Relaxed structures: Ta5Se8

In Ta5Se8, one Se atom in 16 (site 1 of 3) was replaced by S, Cl or Te. All runs used one cell of 26 atoms, in which the atoms and the lattice relaxed.

Ta5Se8 (C2/m), relaxed in r2SCAN:
{"group": "C2/m", "cell": {"a": 12.177, "b": 7.326, "c": 8.58, "beta": 134.15}, "sites": [["Se", "4i", 0.015, 0, 0.3196], ["Se", "4i", 0.0736, 0.5, 0.3374], ["Se", "8j", 0.2048, 0.2593, 0.1717], ["Ta", "2a", 0, 0, 0], ["Ta", "4h", 0, 0.3083, 0.5], ["Ta", "4i", 0.215, 0.5, 0.9345]]}

Ta5Se8 (C2/m), relaxed in PBEsol:
{"group": "C2/m", "cell": {"a": 12.068, "b": 7.207, "c": 8.474, "beta": 134.2}, "sites": [["Se", "4i", 0.0179, 0, 0.3245], ["Se", "4i", 0.0747, 0.5, 0.337], ["Se", "8j", 0.2038, 0.2613, 0.1739], ["Ta", "2a", 0, 0, 0], ["Ta", "4h", 0, 0.3042, 0.5], ["Ta", "4i", 0.2173, 0.5, 0.9397]]}

Ta5Se8 (C2/m), relaxed in HSE06:
{"group": "C2/m", "cell": {"a": 12.123, "b": 7.3, "c": 8.548, "beta": 134.12}, "sites": [["Se", "4i", 0.0142, 0, 0.3194], ["Se", "4i", 0.074, 0.5, 0.3376], ["Se", "8j", 0.2046, 0.2602, 0.1719], ["Ta", "2a", 0, 0, 0], ["Ta", "4h", 0, 0.3085, 0.5], ["Ta", "4i", 0.2146, 0.5, 0.9337]]}

S substituting for Se (site 1 of 3) in Ta5Se8 (C2/m), 1 in 16, relaxed in r2SCAN:
26
Lattice="0 7.2857 0 -5.9601 0 6.0953 6.238 0 6.1572" pbc="T T T"
S -1.801 0 1.888
Se -1.109 3.643 2.043
Se 1.27 0 4.087
Se 1.872 3.643 4.169
Se -1.323 1.752 5.042
Se -1.323 5.534 5.042
Se 4.777 1.889 5.093
Se 4.777 5.397 5.093
Ta -2.944 3.643 5.709
Ta 3.158 0 5.775
Ta 0.137 3.643 6.109
Ta 6.156 0 6.233
Ta -2.858 0 6.51
Ta 3.239 3.643 6.534
Se 1.607 1.761 7.196
Se -4.488 1.878 7.171
Se -4.488 5.408 7.171
Se 1.607 5.525 7.196
Se -1.581 3.643 8.072
Se -0.96 0 8.172
Ta -2.829 1.401 9.173
Ta 3.264 2.226 9.196
Ta 3.264 5.059 9.196
Ta -2.829 5.885 9.173
Se 1.406 3.643 10.195
Se 1.989 0 10.329

S substituting for Se (site 1 of 3) in Ta5Se8 (C2/m), 1 in 16, relaxed in PBEsol:
26
Lattice="0 7.1581 0 -5.9067 0 5.9961 6.2079 0 6.0822" pbc="T T T"
Ta -0.064 0 0.091
S -1.797 0 1.89
Se -1.087 3.579 2.001
Se 1.255 0 4.036
Se 1.859 3.579 4.082
Se -1.278 1.709 4.948
Se -1.278 5.449 4.948
Se 4.786 1.863 5.016
Se 4.786 5.296 5.016
Ta 3.14 0 5.73
Ta -2.915 3.579 5.657
Ta 0.152 3.579 6.023
Ta -2.823 0 6.374
Ta 3.231 3.579 6.407
Se 1.58 1.719 7.111
Se -4.465 1.861 7.079
Se -4.465 5.297 7.079
Se 1.58 5.44 7.111
Se -0.922 0 8.043
Se -1.544 3.579 7.982
Ta -2.786 1.405 9.042
Ta -2.786 5.753 9.042
Ta 3.261 2.151 9.066
Ta 3.261 5.007 9.066
Se 1.408 3.579 10.057
Se 1.978 0 10.161

S substituting for Se (site 1 of 3) in Ta5Se8 (C2/m), 1 in 16, relaxed in HSE06:
26
Lattice="0 7.2607 0 -5.9343 0 6.0777 6.209 0 6.1373" pbc="T T T"
S -1.809 0 1.882
Se -1.104 3.63 2.04
Se 1.266 0 4.071
Se 1.876 3.63 4.156
Se -1.312 1.738 5.024
Se -1.312 5.523 5.024
Se 4.758 1.892 5.077
Se 4.758 5.369 5.077
Ta -2.93 3.63 5.688
Ta 3.147 0 5.753
Ta 0.133 3.63 6.081
Ta 6.117 0 6.215
Ta -2.842 0 6.497
Ta 3.222 3.63 6.52
Se 1.593 1.748 7.174
Se -4.472 1.876 7.152
Se -4.472 5.384 7.152
Se 1.593 5.513 7.174
Se -1.577 3.63 8.046
Se -0.947 0 8.149
Ta -2.813 1.395 9.139
Ta -2.813 5.865 9.139
Ta 3.243 2.22 9.171
Ta 3.243 5.04 9.171
Se 1.392 3.63 10.165
Se 1.98 0 10.302

Cl substituting for Se (site 1 of 3) in Ta5Se8 (C2/m), 1 in 16, relaxed in r2SCAN:
26
Lattice="0 7.3021 0 -6.0246 0 6.1646 6.2141 0 6.1377" pbc="T T T"
Cl -1.778 0 1.887
Se -1.137 3.651 2.105
Ta 3.116 1.404 3.099
Ta 3.116 5.899 3.099
Se 1.19 0 4.009
Se 1.852 3.651 4.202
Se -1.388 1.763 5.077
Se 4.746 1.858 5.144
Se 4.746 5.444 5.144
Se -1.388 5.539 5.077
Ta 3.036 0 5.68
Ta -3.007 3.651 5.784
Ta -5.859 0 6.09
Ta 0.081 3.651 6.161
Ta -2.921 0 6.536
Ta 3.204 3.651 6.558
Se 1.566 1.753 7.19
Se -4.542 1.888 7.247
Se -4.542 5.414 7.247
Se 1.566 5.549 7.19
Se -1.63 3.651 8.142
Se -1.048 0 8.236
Ta 3.17 2.289 9.236
Ta 3.17 5.013 9.236
Se 1.302 3.651 10.248
Se 1.958 0 10.291

Cl substituting for Se (site 1 of 3) in Ta5Se8 (C2/m), 1 in 16, relaxed in PBEsol:
26
Lattice="0 7.1706 0 -5.9592 0 6.0538 6.1887 0 6.0687" pbc="T T T"
Cl -1.786 0 1.872
Se -1.106 3.585 2.057
Ta 3.105 1.407 3.051
Ta 3.105 5.764 3.051
Se 1.194 0 3.978
Se 1.844 3.585 4.115
Se -1.329 1.716 4.98
Se -1.329 5.454 4.98
Se 4.753 1.852 5.053
Se 4.753 5.319 5.053
Ta 3.047 0 5.65
Ta -2.961 3.585 5.722
Ta -5.866 0 5.991
Ta 0.104 3.585 6.066
Ta -2.854 0 6.423
Ta 3.207 3.585 6.438
Se 1.554 1.709 7.109
Se -4.514 1.857 7.135
Se -4.514 5.314 7.135
Se 1.554 5.462 7.109
Se -1.581 3.585 8.045
Se -0.979 0 8.107
Ta 3.183 2.21 9.112
Ta 3.183 4.961 9.112
Se 1.963 0 10.146
Se 1.326 3.585 10.111

Cl substituting for Se (site 1 of 3) in Ta5Se8 (C2/m), 1 in 16, relaxed in HSE06:
26
Lattice="0 7.2835 0 -5.9975 0 6.1508 6.1838 0 6.1217" pbc="T T T"
Cl -1.782 0 1.874
Se -1.134 3.642 2.105
Ta 3.109 1.4 3.094
Ta 3.109 5.884 3.094
Se 1.19 0 3.994
Se 1.856 3.642 4.194
Se -1.38 1.757 5.059
Se 4.729 1.861 5.132
Se 4.729 5.422 5.132
Se -1.38 5.527 5.059
Ta 3.028 0 5.666
Ta -2.998 3.642 5.768
Ta -5.83 0 6.088
Ta 0.078 3.642 6.144
Ta -2.917 0 6.515
Ta 3.184 3.642 6.546
Se 1.554 1.74 7.168
Se -4.521 1.89 7.239
Se -4.521 5.393 7.239
Se 1.554 5.543 7.168
Se -1.629 3.642 8.12
Se -1.043 0 8.208
Ta 3.147 2.284 9.214
Ta 3.147 4.999 9.214
Se 1.286 3.642 10.223
Se 1.95 0 10.27

Te substituting for Se (site 1 of 3) in Ta5Se8 (C2/m), 1 in 16, relaxed in r2SCAN:
26
Lattice="0 7.3868 0 -6.022 0 6.2487 6.1536 0 6.1659" pbc="T T T"
Te -1.626 0 2.079
Se -1.148 3.693 2.133
Ta 3.058 1.41 3.079
Ta -3.02 2.306 3.144
Ta -3.02 5.081 3.144
Ta 3.058 5.977 3.079
Se 1.191 0 4.077
Se 1.791 3.693 4.225
Se 4.672 1.919 5.108
Se 4.672 5.467 5.108
Se -1.412 1.787 5.194
Se -1.412 5.599 5.194
Ta 3.085 0 5.739
Ta -3.017 3.693 5.821
Ta 0.077 3.693 6.236
Ta -2.963 0 6.634
Ta 3.119 3.693 6.608
Se 1.54 1.771 7.252
Se -4.554 1.92 7.271
Se -4.554 5.467 7.271
Se 1.54 5.616 7.252
Se -1.682 3.693 8.203
Se -1.093 0 8.332
Se 1.245 3.693 10.308
Se 1.9 0 10.383
Ta 0.201 0 12.305

Te substituting for Se (site 1 of 3) in Ta5Se8 (C2/m), 1 in 16, relaxed in PBEsol:
26
Lattice="0 7.2768 0 -5.9459 0 6.1668 6.0828 0 6.0918" pbc="T T T"
Te -1.577 0 2.078
Se -1.106 3.638 2.113
Ta 3.018 1.42 3.037
Ta 3.018 5.857 3.037
Ta -2.982 2.246 3.106
Ta -2.982 5.03 3.106
Se 1.157 0 4.024
Se 1.771 3.638 4.144
Se 4.637 1.915 5.037
Se 4.637 5.361 5.037
Se -1.368 1.742 5.121
Se -1.368 5.535 5.121
Ta 3.051 0 5.698
Ta -2.979 3.638 5.777
Ta 0.075 3.638 6.155
Ta -2.923 0 6.523
Ta 3.095 3.638 6.505
Se 1.507 1.725 7.171
Se -4.527 1.905 7.186
Se -4.527 5.372 7.186
Se 1.507 5.552 7.171
Se -1.653 3.638 8.132
Se -1.056 0 8.231
Se 1.884 0 10.219
Se 1.213 3.638 10.18
Ta 0.189 0 12.134

Te substituting for Se (site 1 of 3) in Ta5Se8 (C2/m), 1 in 16, relaxed in HSE06:
26
Lattice="0 7.3589 0 -5.9945 0 6.2267 6.1256 0 6.1444" pbc="T T T"
Te -1.62 0 2.068
Se -1.135 3.679 2.128
Ta 3.038 1.405 3.073
Ta -3.002 2.296 3.13
Ta -3.002 5.063 3.13
Ta 3.038 5.954 3.073
Se 1.174 0 4.06
Se 1.787 3.679 4.214
Se 4.653 1.916 5.09
Se 4.653 5.443 5.09
Se -1.4 1.773 5.174
Se -1.4 5.586 5.174
Ta 3.063 0 5.715
Ta -3.001 3.679 5.798
Ta 0.075 3.679 6.221
Ta -2.951 0 6.612
Ta 3.108 3.679 6.592
Se 1.529 1.757 7.229
Se -4.539 1.921 7.243
Se -4.539 5.438 7.243
Se 1.529 5.602 7.229
Se -1.686 3.679 8.177
Se -1.09 0 8.306
Se 1.908 0 10.343
Se 1.24 3.679 10.27
Ta 0.207 0 12.258
